Relaxed structures from a DFT study of a free-standing 0.59 nm diameter [111] nanowire of CoSi (P213); 20 atoms per repeat

They can include metastable forms, forms that only their symmetry keeps from distorting, and reference structures, such as a clean host or a free molecule. Many lattices were held, and may come from another functional.

A wire (10 Co and 10 Si atoms), relaxed in PBEsol:
20
Lattice="7.5921 0 0 0 16.1 0 0 -8.05 13.943" pbc="T F F"
Co 1.967 4.028 4.93
Co 7.039 4 5.006
Co 4.581 4.034 5.285
Si 5.708 2.011 5.799
Si 5.707 6.048 5.813
Si 0.659 2.131 5.899
Si 0.66 5.899 5.868
Si 3.102 2.52 6.098
Si 3.103 5.534 6.105
Co 0.832 4.025 6.972
Si 6.079 4.025 6.972
Co 4.581 2.56 7.807
Co 4.581 5.481 7.823
Co 7.039 5.739 7.933
Co 1.967 2.256 7.99
Co 7.039 2.335 7.976
Co 1.967 5.791 7.993
Si 3.103 4.021 8.712
Si 0.661 4.043 9.147
Si 5.708 4.017 9.302

A wire (10 Co and 10 Si atoms), relaxed in r2SCAN:
20
Lattice="7.5921 0 0 0 16.1 0 0 -8.05 13.943" pbc="T F F"
Co 1.975 4.026 4.929
Co 7.038 4.003 5.002
Co 4.575 4.032 5.315
Si 5.708 2.013 5.805
Si 5.708 6.041 5.813
Si 0.657 2.14 5.901
Si 0.657 5.894 5.875
Si 3.097 2.493 6.085
Si 3.097 5.559 6.088
Co 0.835 4.025 6.971
Si 6.099 4.025 6.972
Co 4.575 2.587 7.794
Co 4.575 5.456 7.806
Co 7.038 5.742 7.937
Co 1.975 2.256 7.993
Co 7.038 2.33 7.976
Co 1.975 5.794 7.993
Si 3.097 4.023 8.742
Si 0.657 4.04 9.138
Si 5.708 4.021 9.297

A wire (10 Co and 10 Si atoms, net moment 11.8 μB), relaxed in r2SCAN:
20
Lattice="7.5921 0 0 0 16.1 0 0 -8.05 13.943" pbc="T F F"
Co 1.94 4.023 4.874
Co 7.074 4.019 4.971
Co 4.556 4.017 5.319
Si 5.747 1.979 5.789
Si 0.59 5.953 5.848
Si 5.743 6.074 5.785
Si 0.592 2.085 5.863
Si 3.067 2.506 6.099
Si 3.074 5.541 6.093
Co 0.969 4.023 6.972
Si 6.185 4.027 6.97
Co 4.558 2.594 7.799
Co 4.555 5.455 7.8
Co 1.942 2.206 8.027
Co 7.073 2.298 7.977
Co 1.94 5.844 8.014
Co 7.074 5.762 7.965
Si 3.068 4.027 8.723
Si 0.592 4.033 9.205
Si 5.746 4.033 9.336
